Relaxed structures from a DFT study of the aqueous cleavage of the Si-C bond of Si(OH)F2-CH2SiH3 (a cluster model of SiC or SiCO) by water; 3 further explicit waters

They can include metastable forms and fragments. Learned potentials proposed many of the starting structures.

The reactants' complex (1 C, 2 F, 14 H, 5 O and 2 Si atoms, singlet), relaxed in B3LYP-D4 in a continuum of water:
24
pbc="F F F"
O -2.312 0.724 -0.578
Si -1.659 1.655 0.563
F -2.344 1.33 1.989
F -2.17 3.151 0.246
C 0.161 1.607 0.726
Si 1.181 2.094 -0.776
O 0.992 -1.838 -1.844
O -0.3 -1.99 1.802
O -1.448 -1.752 -0.72
O 2.167 -1.627 0.625
H -2.034 -2.43 -1.09
H 0.456 2.253 1.572
H 0.439 0.574 1.001
H 2.625 1.927 -0.476
H 0.838 1.242 -1.942
H 0.931 3.512 -1.139
H 1.154 -1.043 -2.375
H -2.016 -0.23 -0.677
H 1.326 -1.692 1.141
H -0.621 -1.272 2.367
H -0.825 -1.922 0.971
H 1.509 -1.703 -1.01
H 2.536 -0.76 0.848
H -0.589 -1.811 -1.224

The products' complex (1 C, 2 F, 14 H, 5 O and 2 Si atoms, singlet), relaxed in B3LYP-D4 in a continuum of water:
24
pbc="F F F"
O 1.114 -1.489 0.727
Si 1.013 -1.778 -0.845
F 2.453 -1.546 -1.528
F 0.746 -3.348 -1.008
C -2.288 0.195 0.826
Si -2.357 -1.534 1.531
O 1.329 0.946 1.649
O -0.112 -1.021 -1.698
O 2.319 2.073 -0.667
O -0.033 1.577 -2.011
H 1.168 -0.552 1.095
H -2.916 0.272 -0.075
H -1.258 0.464 0.551
H -3.75 -1.878 1.929
H -1.915 -2.55 0.541
H -1.501 -1.662 2.74
H 0.457 1.333 1.823
H 0.821 1.841 -1.591
H -2.653 0.926 1.566
H 0.055 1.823 -2.944
H 3.04 1.516 -1.005
H 2.682 2.973 -0.646
H -0.095 -0.022 -1.83
H 1.681 1.442 0.872

An intermediate (1 C, 2 F, 14 H, 5 O and 2 Si atoms, singlet), relaxed in B3LYP-D4 in a continuum of water:
24
pbc="F F F"
O -0.76 0.338 1.127
Si -0.749 -0.558 -0.313
F 1.01 -0.356 -0.321
F -2.486 -0.619 -0.29
C -0.577 -2.42 -0.254
Si -0.474 -3.114 1.478
O -0.78 0.275 -1.785
O 2.081 1.966 -0.357
O 0.58 2.56 -2.312
O 0.667 2.567 1.656
H -1.656 0.463 1.475
H 0.333 -2.738 -0.789
H -1.443 -2.892 -0.745
H -1.676 -2.756 2.277
H -0.377 -4.599 1.46
H 0.72 -2.598 2.2
H -1.679 0.372 -2.134
H 0.054 1.722 -2.216
H 1.816 0.996 -0.349
H 1.557 2.326 -1.177
H 1.596 2.33 0.486
H 1.004 2.51 -3.183
H 0.12 1.741 1.557
H 1.121 2.484 2.51

An intermediate (1 C, 2 F, 14 H, 5 O and 2 Si atoms, singlet), relaxed in B3LYP-D4 in a continuum of water:
24
pbc="F F F"
O -0.57 -0.63 -0.327
Si -0.058 1.226 -0.432
F -1.528 1.403 -1.141
F 0.219 2.896 -0.536
C 1.414 0.735 -1.456
Si 1.084 0.596 -3.295
O -0.603 -0.832 2.943
O -2.689 -1.213 1.166
O -0.041 1.23 1.241
O 0.948 -2.234 1.14
H 0.086 -1.236 0.132
H 2.209 1.487 -1.324
H 1.812 -0.238 -1.125
H 0.068 -0.449 -3.583
H 2.329 0.237 -4.025
H 0.587 1.885 -3.845
H -0.531 -0.614 3.884
H -0.375 -0.008 2.447
H -3.372 -0.527 1.23
H -2.147 -1.115 1.983
H -1.444 -0.811 0.132
H 0.162 2.093 1.634
H 1.889 -2.007 1.19
H 0.549 -1.873 1.965
